Relaxed structures from a DFT study of the Σ25 (534)[11-2] symmetric tilt grain boundary in CsCl-type NiAl

They can include metastable forms and reference structures, such as a clean host or a free molecule. Learned potentials proposed many of the starting structures, and made any amorphous part.

The cleaved cell (60 Al and 60 Ni atoms), relaxed in r2SCAN:
120
Lattice="7.0148 0 0 -2.3383 8.267 0 0 0 37.8862" pbc="T T F"
Ni 4.646 7.479 6.585
Al -1.249 5.459 6.767
Ni 3.561 1.064 6.976
Al 2.346 7.22 7.066
Al 1.215 1.035 7.474
Ni 3.571 5.153 7.618
Al 4.714 2.987 7.801
Ni 0.038 7.118 7.914
Al 1.21 4.931 8.192
Ni 5.861 0.832 8.284
Ni 2.418 2.837 8.684
Al 4.689 6.964 8.813
Ni -1.116 4.801 9.104
Al 3.531 0.658 9.196
Al 0.049 2.662 9.401
Ni 2.328 6.757 9.538
Ni 1.185 0.538 9.94
Al 3.545 4.636 9.951
Ni 4.75 2.512 10.271
Al 0.008 6.626 10.339
Al 5.853 0.351 10.707
Ni 1.171 4.457 10.652
Al 2.385 2.349 11.138
Ni 4.685 6.482 11.198
Ni 3.516 0.173 11.583
Al -1.141 4.325 11.553
Ni 0.018 2.17 11.87
Al 2.337 6.276 11.949
Al 1.2 0.043 12.375
Ni 3.549 4.16 12.392
Al 4.706 2.023 12.746
Ni 0.006 6.157 12.791
Al 1.175 3.983 13.115
Ni 3.519 8.125 13.103
Ni 2.405 1.853 13.637
Al 4.704 5.997 13.591
Ni 5.839 3.861 14.024
Al 1.202 7.962 13.991
Al 0.013 1.691 14.286
Ni 2.342 5.778 14.378
Al 3.527 3.67 14.836
Ni -1.086 7.838 14.857
Ni 4.706 1.519 15.202
Al 0.016 5.662 15.22
Ni 1.098 3.493 15.513
Al 3.531 7.648 15.477
Ni 4.755 5.575 16.008
Al 2.437 1.398 16.115
Ni 1.212 7.434 16.38
Al 5.759 3.351 16.479
Ni -0.002 1.195 16.591
Al 2.369 5.237 16.751
Al -1.057 7.442 17.486
Ni 0.012 5.162 17.677
Ni 3.511 7.077 17.739
Al 4.735 0.886 17.751
Al 1.194 2.985 17.857
Ni 3.636 2.984 18.045
Al 4.682 5.175 18.485
Ni -0.005 0.792 18.972
Ni 2.318 5 19.042
Ni 1.103 7.209 18.962
Al 5.883 2.938 19.227
Al 2.369 1.064 19.421
Al 3.394 7.19 20.037
Ni 1.105 3.068 20.187
Al 0.044 5.297 20.226
Ni 4.63 1.159 20.321
Al 3.493 3.417 20.61
Ni -1.177 7.43 20.648
Al -0.043 1.272 21.261
Ni 2.267 5.457 21.402
Al 1.113 7.602 21.498
Ni 5.828 3.454 21.628
Ni 2.358 1.509 21.925
Al 4.682 5.608 21.911
Ni 3.455 7.719 22.418
Al 1.133 3.627 22.489
Ni -0.038 5.801 22.748
Al 4.643 1.635 22.77
Ni 3.53 3.801 23.147
Al -1.191 7.925 23.138
Ni -0.06 1.786 23.632
Al 2.305 5.934 23.699
Al 5.827 3.964 24.039
Ni 1.122 8.092 23.958
Al 2.314 1.966 24.368
Ni 4.692 6.121 24.388
Al 3.458 8.23 24.843
Ni 1.149 4.092 24.886
Ni 4.621 2.114 25.209
Al -0.016 6.263 25.233
Ni 1.133 0.146 25.561
Al 3.503 4.287 25.619
Al -0.055 2.275 26.028
Ni 2.316 6.412 26.113
Al 3.47 0.284 26.437
Ni -1.196 4.454 26.492
Ni 2.308 2.431 26.768
Al 4.673 6.605 26.851
Ni 5.787 0.46 27.301
Al 1.152 4.599 27.281
Al 4.635 2.616 27.641
Ni 0.001 6.729 27.703
Al 1.144 0.621 27.993
Ni 3.511 4.808 28.049
Ni -0.062 2.772 28.409
Al 2.327 6.924 28.595
Ni 3.489 0.784 28.866
Al -1.186 4.933 28.989
Al 2.32 2.892 29.139
Ni 4.687 7.106 29.261
Ni 1.174 5.051 29.684
Al 5.814 0.928 29.785
Ni 4.63 3.078 30.007
Al -0.021 7.222 30.111
Ni 1.171 1.11 30.287
Al 3.531 5.264 30.487
Al -0.054 3.225 30.853
Ni 2.297 3.408 31.301

The cleaved cell (60 Al and 60 Ni atoms), relaxed in r2SCAN:
120
Lattice="7.0148 0 0 -2.3383 8.267 0 0 0 37.8862" pbc="T T F"
Al 3.142 2.113 6.729
Ni 1.1 1.298 7.402
Al 3.382 5.422 7.399
Al 0.136 3.501 7.469
Al 0.055 7.609 7.601
Ni 4.716 3.457 7.792
Al 5.792 1.283 7.992
Ni 1.15 5.576 8.166
Ni 2.251 3.377 8.546
Ni 4.698 7.508 8.53
Al -1.183 5.373 8.811
Ni 3.541 1.242 8.981
Al 2.356 7.335 9.202
Al 1.178 1.156 9.692
Ni 3.555 5.167 9.772
Al 4.763 3.034 10.098
Ni 0.022 7.166 10.076
Al 1.161 4.9 10.423
Ni 5.841 0.828 10.51
Al 4.705 6.992 10.898
Ni 2.434 2.847 10.95
Al 3.527 0.677 11.336
Ni -1.168 4.871 11.355
Al 0.018 2.689 11.676
Ni 2.348 6.782 11.66
Ni 1.189 0.537 12.092
Al 3.534 4.666 12.17
Ni 4.704 2.502 12.515
Al 0.032 6.659 12.514
Al 5.863 0.348 12.903
Ni 1.171 4.492 12.872
Ni 4.726 6.487 13.342
Al 2.365 2.355 13.356
Ni 3.536 0.203 13.749
Al -1.146 4.331 13.759
Ni 0.006 2.171 14.097
Al 2.358 6.302 14.117
Al 1.215 0.055 14.556
Ni 3.541 4.171 14.603
Al 4.702 2.022 14.978
Ni 0.029 6.18 14.954
Al 1.177 3.998 15.322
Ni 3.548 8.12 15.268
Ni 2.39 1.878 15.823
Al 4.717 6.003 15.769
Ni 5.846 3.868 16.197
Al 1.215 7.987 16.167
Al 0.006 1.689 16.505
Ni 2.347 5.797 16.538
Ni -1.087 7.816 17.035
Al 3.546 3.68 17.057
Al 0.031 5.664 17.397
Ni 4.68 1.54 17.488
Ni 1.15 3.488 17.731
Al 3.534 7.649 17.652
Ni 4.768 5.551 18.219
Al 2.398 1.364 18.267
Al 5.868 3.363 18.62
Ni 1.217 7.452 18.554
Ni -0.007 1.174 18.809
Al 2.357 5.299 18.921
Ni 3.663 3.15 19.664
Al -1.037 7.437 19.685
Ni 0.036 5.149 19.869
Ni 3.532 7.107 19.922
Al 4.679 0.903 19.98
Al 1.239 2.964 20.083
Al 4.702 5.189 20.692
Ni 1.117 7.189 21.145
Ni -0.008 0.791 21.172
Ni 2.361 4.934 21.201
Al 5.857 2.911 21.382
Al 2.348 1.003 21.682
Al 3.381 7.159 22.219
Ni 1.091 3.032 22.403
Al 0.047 5.254 22.385
Ni 4.641 1.117 22.555
Al 3.48 3.352 22.776
Ni -1.198 7.366 22.813
Al -0.042 1.22 23.464
Ni 2.24 5.389 23.561
Al 1.093 7.548 23.685
Ni 5.819 3.393 23.79
Al 4.65 5.547 24.052
Ni 2.357 1.47 24.151
Ni 3.424 7.668 24.586
Al 1.119 3.577 24.713
Ni -0.084 5.736 24.873
Al 4.64 1.59 24.991
Ni 3.523 3.745 25.334
Al -1.216 7.867 25.321
Ni -0.051 1.72 25.83
Al 2.252 5.877 25.856
Ni 1.081 8.046 26.133
Al 5.816 3.913 26.202
Ni 4.626 6.055 26.501
Al 2.304 1.948 26.627
Al 3.421 8.189 27.026
Ni 1.11 4.065 27.147
Ni 4.633 2.107 27.443
Al -0.073 6.216 27.39
Ni 1.097 0.11 27.756
Al 3.469 4.23 27.808
Al -0.048 2.217 28.221
Ni 2.232 6.363 28.241
Al 3.435 0.261 28.547
Ni -1.194 4.379 28.617
Al 4.626 6.548 28.915
Ni 2.292 2.442 29.12
Ni 5.772 0.436 29.483
Al 1.145 4.551 29.613
Ni -0.055 6.72 29.821
Al 4.584 2.578 29.959
Ni 3.517 4.789 30.129
Al 1.106 0.588 30.284
Ni -0.111 2.718 30.481
Al 2.286 6.836 30.7
Ni 3.444 0.635 30.78
Al -1.224 4.89 31.012
Ni 4.629 6.934 31.157

The cleaved cell (60 Al and 60 Ni atoms), relaxed in r2SCAN under constraints:
120
Lattice="7.0148 0 0 -2.3383 8.267 0 0 0 37.8862" pbc="T T F"
Ni 4.659 7.508 6.586
Al -1.245 5.484 6.783
Ni 3.573 1.097 6.97
Al 2.357 7.249 7.065
Al 1.228 1.07 7.476
Ni 3.574 5.182 7.637
Al 4.719 3.017 7.82
Ni 0.049 7.151 7.91
Al 1.213 4.96 8.21
Ni 5.876 0.865 8.274
Ni 2.423 2.869 8.704
Al 4.703 6.997 8.815
Ni -1.118 4.833 9.129
Al 3.547 0.689 9.189
Al 0.054 2.693 9.412
Ni 2.346 6.782 9.536
Ni 1.209 0.576 9.94
Al 3.551 4.657 9.979
Ni 4.755 2.53 10.288
Al 0.027 6.657 10.333
Al 5.876 0.38 10.691
Ni 1.175 4.484 10.677
Al 2.4 2.383 11.16
Ni 4.714 6.497 11.189
Ni 3.546 0.204 11.565
Al -1.141 4.342 11.569
Ni 0.027 2.19 11.885
Al 2.361 6.299 11.944
Al 1.232 0.072 12.374
Ni 3.548 4.193 12.483
Al 4.716 2.035 12.771
Ni 0.04 6.178 12.769
Al 1.175 4.006 13.141
Ni 3.556 8.145 13.051
Al 4.732 6.028 13.597
Ni 2.418 1.9 13.664
Ni 5.848 3.878 14.026
Al 1.234 8.004 13.962
Al 0.019 1.706 14.301
Ni 2.357 5.81 14.365
Ni -1.059 7.849 14.844
Al 3.552 3.695 14.905
Al 0.038 5.686 15.211
Ni 4.697 1.558 15.284
Ni 1.138 3.512 15.545
Al 3.553 7.674 15.454
Ni 4.778 5.577 16.039
Al 2.419 1.388 16.095
Al 5.864 3.381 16.446
Ni 1.239 7.469 16.355
Ni 0.006 1.201 16.608
Al 2.368 5.315 16.744
Al -1.023 7.458 17.483
Ni 3.684 3.151 17.571
Ni 0.045 5.175 17.671
Ni 3.546 7.127 17.729
Al 4.703 0.916 17.778
Al 1.243 2.991 17.888
Al 4.722 5.224 18.523
Ni 1.133 7.208 18.948
Ni 0.006 0.808 18.969
Ni 2.368 4.958 19.019
Al 5.867 2.928 19.191
Al 2.367 1.031 19.462
Al 3.391 7.184 20.029
Ni 1.096 3.04 20.205
Al 0.069 5.266 20.198
Ni 4.646 1.134 20.35
Al 3.488 3.378 20.576
Ni -1.181 7.372 20.58
Al -0.037 1.231 21.26
Ni 2.255 5.422 21.376
Al 1.101 7.571 21.486
Ni 5.826 3.409 21.597
Ni 2.365 1.493 21.937
Al 4.673 5.573 21.862
Ni 3.427 7.689 22.406
Al 1.13 3.602 22.503
Ni -0.055 5.762 22.706
Al 4.647 1.61 22.779
Ni 3.538 3.779 23.126
Al -1.199 7.888 23.094
Ni -0.054 1.748 23.626
Al 2.279 5.899 23.681
Ni 1.098 8.071 23.943
Al 5.83 3.933 24.016
Ni 4.673 6.091 24.317
Al 2.315 1.961 24.384
Al 3.434 8.194 24.829
Ni 1.128 4.074 24.926
Ni 4.623 2.093 25.211
Al -0.041 6.236 25.205
Ni 1.12 0.113 25.533
Al 3.498 4.267 25.6
Al -0.062 2.241 26.023
Ni 2.289 6.381 26.097
Al 3.453 0.26 26.421
Ni -1.204 4.421 26.48
Ni 2.3 2.418 26.775
Al 4.655 6.574 26.819
Ni 5.772 0.428 27.279
Al 1.138 4.577 27.29
Al 4.627 2.589 27.637
Ni -0.022 6.705 27.679
Al 1.129 0.595 27.975
Ni 3.503 4.781 28.033
Ni -0.071 2.744 28.405
Al 2.311 6.898 28.578
Ni 3.47 0.759 28.848
Al -1.198 4.908 28.977
Al 2.31 2.865 29.143
Ni 4.67 7.08 29.236
Ni 1.16 5.032 29.68
Al 5.796 0.899 29.767
Ni 4.622 3.055 30.002
Al -0.038 7.198 30.092
Ni 1.15 1.079 30.273
Al 3.519 5.243 30.472
Al -0.065 3.197 30.846
Ni 2.283 3.398 31.301

The cleaved cell (60 Al and 60 Ni atoms), relaxed in r2SCAN under constraints:
120
Lattice="7.0148 0 0 -2.3383 8.267 0 0 0 37.8862" pbc="T T F"
Al 3.149 2.132 6.732
Ni 1.11 1.311 7.404
Al 3.395 5.438 7.412
Al 0.147 3.515 7.477
Al 0.064 7.622 7.608
Ni 4.728 3.47 7.795
Al 5.801 1.294 7.989
Ni 1.161 5.589 8.176
Ni 4.707 7.522 8.537
Ni 2.261 3.392 8.555
Al -1.175 5.386 8.82
Ni 3.552 1.256 8.979
Al 2.365 7.349 9.208
Al 1.191 1.172 9.695
Ni 3.562 5.181 9.788
Al 4.77 3.049 10.099
Ni 0.031 7.18 10.083
Al 1.168 4.915 10.434
Ni 5.855 0.843 10.503
Al 4.716 7.007 10.906
Ni 2.444 2.864 10.962
Al 3.54 0.691 11.332
Ni -1.168 4.883 11.367
Al 0.029 2.704 11.675
Ni 2.358 6.792 11.668
Ni 1.209 0.554 12.096
Al 3.539 4.677 12.195
Ni 4.716 2.515 12.507
Al 0.041 6.67 12.52
Al 5.878 0.362 12.891
Ni 1.171 4.502 12.884
Al 2.383 2.375 13.372
Ni 4.735 6.503 13.352
Ni 3.552 0.216 13.738
Al -1.147 4.341 13.772
Ni 0.019 2.183 14.086
Al 2.368 6.311 14.127
Al 1.235 0.071 14.559
Ni 3.548 4.193 14.673
Al 4.716 2.035 14.961
Ni 0.04 6.178 14.959
Ni 3.556 8.145 15.242
Al 1.175 4.006 15.332
Al 4.732 6.028 15.787
Ni 2.418 1.9 15.854
Ni 5.848 3.878 16.216
Al 1.234 8.004 16.152
Al 0.019 1.706 16.491
Ni 2.357 5.81 16.556
Ni -1.059 7.849 17.035
Al 3.552 3.695 17.096
Al 0.038 5.686 17.401
Ni 4.697 1.558 17.474
Al 3.553 7.674 17.644
Ni 1.138 3.512 17.735
Ni 4.778 5.577 18.229
Al 2.419 1.388 18.286
Ni 1.239 7.469 18.546
Al 5.864 3.381 18.637
Ni 0.006 1.201 18.799
Al 2.368 5.315 18.935
Al -1.023 7.458 19.673
Ni 3.684 3.151 19.761
Ni 0.045 5.175 19.862
Ni 3.546 7.127 19.919
Al 4.703 0.916 19.969
Al 1.243 2.991 20.078
Al 4.722 5.224 20.714
Ni 1.133 7.208 21.138
Ni 0.006 0.808 21.16
Ni 2.368 4.958 21.21
Al 5.867 2.928 21.382
Al 2.367 1.031 21.653
Al 3.391 7.184 22.22
Ni 1.096 3.04 22.395
Al 0.069 5.266 22.389
Ni 4.646 1.134 22.541
Al 3.488 3.378 22.766
Ni -1.181 7.372 22.771
Al -0.037 1.231 23.45
Ni 2.255 5.422 23.566
Al 1.101 7.571 23.677
Ni 5.826 3.409 23.787
Ni 2.365 1.493 24.128
Al 4.673 5.573 24.052
Ni 3.427 7.689 24.597
Al 1.13 3.602 24.694
Ni -0.055 5.762 24.896
Al 4.647 1.61 24.97
Ni 3.538 3.779 25.317
Al -1.199 7.888 25.285
Ni -0.054 1.748 25.817
Al 2.279 5.899 25.871
Ni 1.098 8.071 26.133
Al 5.83 3.933 26.207
Ni 4.673 6.091 26.507
Al 2.315 1.961 26.574
Al 3.434 8.194 27.02
Ni 1.128 4.074 27.116
Ni 4.64 2.118 27.424
Al -0.047 6.235 27.395
Ni 1.114 0.13 27.732
Al 3.486 4.248 27.799
Al -0.035 2.233 28.205
Ni 2.252 6.381 28.251
Al 3.447 0.28 28.538
Ni -1.179 4.398 28.611
Al 4.647 6.569 28.914
Ni 2.304 2.455 29.09
Ni 5.786 0.454 29.476
Al 1.161 4.565 29.596
Ni -0.035 6.738 29.825
Al 4.595 2.596 29.942
Ni 3.532 4.807 30.121
Al 1.121 0.607 30.268
Ni -0.099 2.734 30.464
Al 2.304 6.855 30.702
Ni 3.457 0.654 30.77
Al -1.208 4.906 31.005
Ni 4.649 6.953 31.154
